Relaxed crystal structures

BaSrCaWO6 (Cm), relaxed in r2SCAN:
{"group": "Cm", "cell": {"a": 10.12, "b": 5.869, "c": 5.92, "beta": 125.15}, "sites": [["Ba", "2a", 0, 0, 0], ["Sr", "2a", 0.4974, 0, 0.4825], ["Ca", "2a", 0.2501, 0, 0.747], ["W", "2a", 0.7487, 0, 0.2472], ["O", "2a", 0.5236, 0, 0.9388], ["O", "2a", 0.976, 0, 0.5314], ["O", "4b", 0.2092, 0.2769, 0.4418], ["O", "4b", 0.286, 0.2605, 0.0681]]}

BaCaTi2O6 (Fm-3m), relaxed in r2SCAN:
{"group": "Fm-3m", "cell": {"a": 7.856}, "sites": [["Ba", "4a", 0, 0, 0], ["Ca", "4b", 0.5, 0.5, 0.5], ["Ti", "8c", 0.25, 0.25, 0.25], ["O", "24d", 0, 0.25, 0.25]]}

BaSrTiGeO6 (F-43m), relaxed in r2SCAN:
{"group": "F-43m", "cell": {"a": 7.807}, "sites": [["Ti", "4a", 0, 0, 0], ["Ge", "4b", 0.5, 0.5, 0.5], ["Ba", "4c", 0.25, 0.25, 0.25], ["Sr", "4d", 0.75, 0.75, 0.75], ["O", "24f", 0.2537, 0, 0]]}

BaSrAlVO6 (F-43m), relaxed in r2SCAN:
{"group": "F-43m", "cell": {"a": 7.705}, "sites": [["V", "4a", 0, 0, 0], ["Al", "4b", 0.5, 0.5, 0.5], ["Ba", "4c", 0.25, 0.25, 0.25], ["Sr", "4d", 0.75, 0.75, 0.75], ["O", "24f", 0.2469, 0, 0]]}

BaCaTi2O6 (R3m), relaxed in r2SCAN:
{"group": "R3m", "cell": {"a": 5.566, "c": 13.788}, "sites": [["Ba", "3a", 0, 0, 0], ["Ca", "3a", 0, 0, 0.5179], ["Ti", "3a", 0, 0, 0.2535], ["Ti", "3a", 0, 0, 0.755], ["O", "9b", 0.5021, 0.4979, 0.9883], ["O", "9b", 0.4986, 0.5014, 0.4923]]}

BaSiO3 (Pm-3m), relaxed in r2SCAN:
{"group": "Pm-3m", "cell": {"a": 3.79}, "sites": [["Ba", "1a", 0, 0, 0], ["Si", "1b", 0.5, 0.5, 0.5], ["O", "3c", 0, 0.5, 0.5]]}
